Relaxed structures: R-3m BaSiF6(11-20) on Fm-3m Cs2SnCl6(111)

3 cells of BaSiF6(11-20) on 2 of Cs2SnCl6(111), with [0001] along [10-1]; the film is strained by +4.8% and +2.0% in the plane and −1.9% along its normal. The learned potential PET-MAD placed the film on the substrate, for up to three pairs of terminations. DFT then relaxed up to 6 Å on each side of the interface, with the rest of the substrate held and the rest of the film rigid, and the same atoms of each slab alone.

The interface (18 Ba, 48 Cl, 16 Cs, 108 F, 18 Si and 8 Sn atoms), relaxed in r2SCAN+rVV10:
216
Lattice="7.2744 0 0 0 12.5997 0 0 0 57.6" pbc="T T F"
Cl 1.733 1.007 7.193
Cl 5.534 1.004 7.196
Cs 7.274 4.2 7.179
Cl 3.634 4.295 7.191
Cl 1.896 7.304 7.196
Cl 5.37 7.307 7.193
Cs 3.636 10.5 7.179
Cl 7.271 10.595 7.191
Sn 7.271 0.001 8.593
Sn 3.634 6.3 8.593
Cl 7.272 1.998 10.026
Cl 1.906 5.302 10.025
Cl 5.365 5.303 10.025
Cl 3.635 8.297 10.026
Cl 1.728 11.603 10.025
Cl 5.543 11.602 10.025
Cs 3.64 2.105 10.126
Cs 0.003 8.405 10.126
Cs 0 0 13.097
Cs 3.637 6.3 13.097
Cl 3.637 0.098 13.166
Cl 1.904 3.101 13.166
Cl 5.371 3.101 13.166
Cl 0 6.398 13.166
Cl 1.734 9.401 13.166
Cl 5.541 9.401 13.166
Sn 3.637 2.1 14.582
Sn 0 8.4 14.582
Cl 1.904 1.099 15.997
Cl 5.371 1.099 15.997
Cl 3.637 4.102 15.997
Cl 1.734 7.399 15.997
Cl 5.541 7.399 15.997
Cl 0 10.402 15.997
Cs 0 4.2 16.066
Cs 3.637 10.5 16.066
Cs 3.637 2.1 19.036
Cs 0 8.4 19.036
Cl 0 2.198 19.106
Cl 1.734 5.201 19.106
Cl 5.541 5.201 19.106
Cl 3.637 8.498 19.106
Cl 1.904 11.501 19.106
Cl 5.371 11.501 19.106
Sn 0 4.2 20.521
Sn 3.637 10.5 20.521
Cl 1.734 3.199 21.936
Cl 5.541 3.199 21.936
Cl 0 6.202 21.936
Cl 1.904 9.499 21.936
Cl 5.371 9.499 21.936
Cl 3.637 12.502 21.936
Cs 0 0 22.006
Cs 3.637 6.3 22.006
Cs 0.034 4.172 24.94
Cl 3.595 4.316 25.041
Cl 5.345 7.334 25.044
Cs 3.619 10.478 25.006
Cl 1.673 0.996 25.067
Cl 7.211 10.581 25.08
Cl 5.551 0.965 25.158
Cl 1.931 7.267 25.213
Sn 3.731 6.258 26.546
Sn 0.012 12.541 26.559
Cl 5.557 5.188 27.687
Cs 3.664 2.075 27.778
Cl 1.781 11.543 27.834
Cs 0.062 8.314 27.897
Cl 0.038 1.944 28.037
Cl 5.553 11.547 28.024
Cl 2.079 5.244 28.09
Cl 3.752 8.207 28.06
F 4.883 2.502 30.444
F 0.006 6.664 30.385
F 0.366 9.742 30.414
F 2.756 1.262 30.456
F 5.106 5.515 30.538
F 2.585 10.811 30.493
F 4.763 0.453 31.601
Ba 0.181 1.887 31.609
Si 3.822 1.891 31.593
F 2.874 3.324 31.565
F 7.156 4.639 31.58
Ba 2.628 6.081 31.602
Si 6.254 6.102 31.586
F 5.368 7.579 31.595
F 2.274 8.793 31.623
Si 1.437 10.291 31.585
Ba 5.054 10.311 31.648
F 0.576 11.771 31.563
F 0.081 6.725 32.749
F 2.803 1.264 32.811
F 4.844 2.545 32.793
F 0.351 9.69 32.773
F 2.45 10.883 32.835
F 5.287 5.511 32.868
F 7.253 0.494 33.936
F 0.42 3.299 33.923
F 2.411 4.693 33.932
F 2.857 7.481 33.929
F 4.833 8.898 33.938
F 5.257 11.695 33.933
F 5.249 1.151 35.108
F 2.418 2.627 35.124
Si 1.413 3.99 35.121
Ba 5.047 4 35.107
F 0.402 5.347 35.104
F 4.846 6.835 35.137
Ba 0.202 8.187 35.081
Si 3.836 8.191 35.126
F 2.823 9.549 35.124
F 7.269 11.037 35.118
Ba 2.615 12.388 35.107
Si 6.257 12.392 35.125
F 7.263 0.482 36.31
F 0.4 3.295 36.302
F 2.414 4.682 36.31
F 2.825 7.495 36.302
F 4.839 8.882 36.31
F 5.249 11.695 36.302
F 2.805 1.217 37.437
F 4.85 2.581 37.433
F 5.23 5.417 37.437
F 0 6.78 37.433
F 0.38 9.617 37.437
F 2.425 10.98 37.433
F 4.835 0.538 38.608
Ba 0.196 1.902 38.622
Si 3.831 1.894 38.614
F 2.842 3.265 38.62
F 7.26 4.738 38.608
Ba 2.621 6.102 38.622
Si 6.256 6.094 38.614
F 5.267 7.465 38.62
F 2.41 8.938 38.608
Si 1.407 10.294 38.614
Ba 5.046 10.302 38.622
F 0.417 11.665 38.62
F 2.825 1.195 39.801
F 4.839 2.582 39.809
F 5.249 5.395 39.801
F 7.263 6.782 39.809
F 0.4 9.595 39.801
F 2.414 10.982 39.809
F 0 0.481 40.932
F 0.38 3.317 40.936
F 2.425 4.681 40.932
F 2.805 7.517 40.936
F 4.85 8.88 40.932
F 5.23 11.717 40.936
F 5.267 1.165 42.12
F 2.41 2.638 42.108
Si 1.407 3.994 42.114
Ba 5.046 4.002 42.122
F 0.417 5.365 42.12
F 4.835 6.838 42.108
Ba 0.196 8.202 42.122
Si 3.831 8.194 42.114
F 2.842 9.565 42.12
F 7.26 11.038 42.108
Ba 2.621 12.402 42.122
Si 6.256 12.394 42.114
F 7.263 0.482 43.308
F 0.4 3.295 43.3
F 2.414 4.682 43.308
F 2.825 7.495 43.3
F 4.839 8.882 43.308
F 5.249 11.695 43.3
F 2.805 1.217 44.435
F 4.85 2.581 44.432
F 5.23 5.417 44.435
F 0 6.78 44.432
F 0.38 9.617 44.435
F 2.425 10.98 44.432
F 4.822 0.525 45.607
Si 3.832 1.895 45.606
F 2.842 3.266 45.622
F 7.247 4.725 45.607
Si 6.257 6.095 45.606
F 5.267 7.466 45.622
F 2.398 8.925 45.607
Si 1.407 10.295 45.606
F 0.417 11.665 45.622
Ba 0.196 1.898 45.669
Ba 2.621 6.098 45.669
Ba 5.045 10.298 45.669
F 2.828 1.208 46.803
F 4.843 2.576 46.801
F 5.253 5.408 46.803
F 7.268 6.776 46.801
F 0.403 9.608 46.803
F 2.418 10.976 46.801
F 0.031 0.404 47.999
F 0.364 3.402 47.994
F 2.456 4.604 47.999
F 2.789 7.602 47.994
F 4.881 8.803 47.999
F 5.214 11.802 47.994
Ba 5.046 3.996 49.072
Ba 0.196 8.196 49.072
Ba 2.621 12.396 49.072
F 5.376 1.282 49.204
F 2.292 2.518 49.2
Si 1.408 3.999 49.235
F 0.527 5.482 49.204
F 4.716 6.718 49.2
Si 3.833 8.199 49.235
F 2.952 9.682 49.204
F 7.141 10.918 49.2
Si 6.258 12.399 49.235
F 0.08 0.358 50.359
F 0.309 3.438 50.353
F 2.505 4.558 50.359
F 2.733 7.638 50.353
F 4.93 8.758 50.359
F 5.158 11.838 50.353

The strained slab of R-3m BaSiF6(11-20) alone (18 Ba, 108 F and 18 Si atoms), relaxed in r2SCAN+rVV10:
144
Lattice="7.2744 0 0 0 12.5997 0 0 0 33.6" pbc="T T F"
F 2.725 1.339 6.838
F 4.933 2.45 6.84
F 5.149 5.542 6.841
F 0.084 6.652 6.84
F 0.299 9.737 6.838
F 2.511 10.849 6.842
F 4.709 0.407 7.994
Si 3.829 1.891 7.961
F 2.95 3.374 8.002
F 7.134 4.605 7.986
Si 6.257 6.091 7.962
F 5.373 7.571 8.004
F 2.283 8.809 7.991
Si 1.403 10.291 7.96
F 0.524 11.774 8.002
Ba 0.192 1.89 8.109
Ba 2.616 6.091 8.109
Ba 5.042 10.289 8.11
F 2.789 1.286 9.199
F 4.872 2.482 9.204
F 5.211 5.49 9.198
F 0.024 6.689 9.204
F 0.365 9.686 9.199
F 2.447 10.884 9.202
F 7.258 0.498 10.378
F 0.405 3.291 10.371
F 2.405 4.695 10.375
F 2.827 7.488 10.372
F 4.832 8.898 10.379
F 5.252 11.687 10.372
Ba 5.041 3.992 11.506
Ba 0.191 8.192 11.508
Ba 2.616 12.391 11.507
F 5.247 1.151 11.56
F 2.408 2.629 11.552
Si 1.404 3.989 11.563
F 0.399 5.351 11.557
F 4.833 6.83 11.555
Si 3.828 8.19 11.563
F 2.824 9.551 11.561
F 7.256 11.03 11.551
Si 6.253 12.39 11.562
F 7.259 0.477 12.74
F 0.395 3.29 12.731
F 2.409 4.677 12.74
F 2.82 7.49 12.731
F 4.834 8.877 12.74
F 5.245 11.69 12.731
F 2.801 1.212 13.867
F 4.845 2.575 13.863
F 5.225 5.411 13.867
F 7.27 6.775 13.863
F 0.376 9.611 13.867
F 2.421 10.975 13.863
F 4.83 0.533 15.038
Si 3.827 1.889 15.044
F 7.255 4.733 15.038
Si 6.252 6.088 15.044
F 2.405 8.932 15.038
Si 1.402 10.288 15.044
Ba 0.192 1.897 15.052
F 2.837 3.26 15.05
Ba 2.617 6.097 15.052
F 5.262 7.46 15.05
Ba 5.041 10.297 15.052
F 0.412 11.66 15.05
F 2.82 1.19 16.231
F 4.834 2.577 16.239
F 5.245 5.39 16.231
F 7.259 6.777 16.239
F 0.395 9.59 16.231
F 2.409 10.976 16.239
F 7.27 0.475 17.363
F 0.376 3.312 17.366
F 2.421 4.675 17.363
F 2.801 7.511 17.366
F 4.845 8.875 17.363
F 5.225 11.711 17.366
F 5.262 1.16 18.55
F 2.405 2.633 18.538
Si 1.402 3.989 18.544
F 0.412 5.36 18.55
F 4.83 6.832 18.538
Si 3.827 8.188 18.544
F 2.837 9.56 18.55
F 7.255 11.032 18.538
Si 6.252 12.388 18.544
Ba 5.041 3.997 18.552
Ba 0.192 8.197 18.552
Ba 2.617 12.397 18.552
F 7.259 0.477 19.738
F 0.395 3.29 19.73
F 2.409 4.677 19.738
F 2.82 7.49 19.73
F 4.834 8.877 19.738
F 5.245 11.69 19.73
F 2.801 1.212 20.865
F 4.845 2.575 20.862
F 5.225 5.411 20.865
F 7.27 6.775 20.862
F 0.376 9.611 20.865
F 2.421 10.975 20.862
F 4.818 0.52 22.037
Si 3.828 1.89 22.036
F 7.243 4.72 22.037
Si 6.253 6.09 22.036
F 2.393 8.92 22.037
Si 1.403 10.29 22.036
Ba 0.191 1.893 22.099
F 2.837 3.26 22.052
Ba 2.616 6.093 22.099
F 5.262 7.46 22.052
Ba 5.041 10.293 22.099
F 0.413 11.66 22.052
F 2.824 1.203 23.233
F 4.838 2.571 23.231
F 5.248 5.402 23.233
F 7.263 6.771 23.231
F 0.399 9.602 23.233
F 2.414 10.971 23.231
F 0.026 0.398 24.429
F 0.36 3.397 24.424
F 2.451 4.598 24.429
F 2.784 7.597 24.424
F 4.876 8.798 24.429
F 5.209 11.797 24.424
Ba 5.041 3.991 25.502
Ba 0.192 8.191 25.502
Ba 2.616 12.391 25.502
F 5.372 1.277 25.634
F 2.287 2.512 25.63
F 0.522 5.477 25.634
F 4.712 6.712 25.63
F 2.947 9.677 25.634
F 7.137 10.912 25.63
Si 1.404 3.994 25.665
Si 3.829 8.194 25.665
Si 6.253 12.394 25.665
F 0.075 0.353 26.789
F 0.304 3.433 26.784
F 2.5 4.553 26.789
F 2.729 7.632 26.784
F 4.925 8.752 26.789
F 5.154 11.832 26.784
